Relaxed crystal structures

Y4Ni2Zn3 (P2/m), relaxed in r2SCAN:
{"group": "P2/m", "cell": {"a": 7.045, "b": 3.562, "c": 7.645, "beta": 105.56}, "sites": [["Y", "2m", 0.0777, 0, 0.7189], ["Y", "2m", 0.3911, 0, 0.2058], ["Ni", "2n", 0.3408, 0.5, 0.8948], ["Zn", "1b", 0, 0.5, 0], ["Zn", "2n", 0.3076, 0.5, 0.5214]]}

YNiZn (P-62m), relaxed in r2SCAN:
{"group": "P-62m", "cell": {"a": 6.994, "c": 3.744}, "sites": [["Y", "3g", 0.5899, 0, 0.5], ["Zn", "3f", 0.2396, 0, 0], ["Ni", "2c", "1/3", "2/3", 0], ["Ni", "1b", 0, 0, 0.5]]}

Y4NiZn3 (Im-3m), relaxed in r2SCAN:
{"group": "Im-3m", "cell": {"a": 7.027}, "sites": [["Y", "8c", 0.25, 0.25, 0.25], ["Ni", "2a", 0, 0, 0], ["Zn", "6b", 0, 0.5, 0.5]]}

NiZn3 (Fm-3m), relaxed in r2SCAN:
{"group": "Fm-3m", "cell": {"a": 5.859}, "sites": [["Ni", "4a", 0, 0, 0], ["Zn", "4b", 0.5, 0.5, 0.5], ["Zn", "8c", 0.25, 0.25, 0.25]]}

NiZn (P4/mmm), relaxed in BEEF-vdW:
{"group": "P4/mmm", "cell": {"a": 2.737, "c": 3.294}, "sites": [["Ni", "1a", 0, 0, 0], ["Zn", "1d", 0.5, 0.5, 0.5]]}

Ni3Zn5 (Cmmm), relaxed in r2SCAN:
{"group": "Cmmm", "cell": {"a": 7.221, "b": 7.158, "c": 3.743}, "sites": [["Ni", "2a", 0, 0, 0], ["Ni", "4h", 0.2667, 0, 0.5], ["Zn", "2b", 0.5, 0, 0], ["Zn", "4e", 0.25, 0.25, 0], ["Zn", "4j", 0, 0.2265, 0.5]]}

YNi2Zn (Fm-3m), relaxed in r2SCAN:
{"group": "Fm-3m", "cell": {"a": 6.245}, "sites": [["Y", "4a", 0, 0, 0], ["Zn", "4b", 0.5, 0.5, 0.5], ["Ni", "8c", 0.25, 0.25, 0.25]]}

YNi2Zn3 (P6/mmm), relaxed in PBEsol:
{"group": "P6/mmm", "cell": {"a": 5.052, "c": 4.011}, "sites": [["Y", "1a", 0, 0, 0], ["Ni", "2c", "1/3", "2/3", 0], ["Zn", "3g", 0.5, 0, 0.5]]}
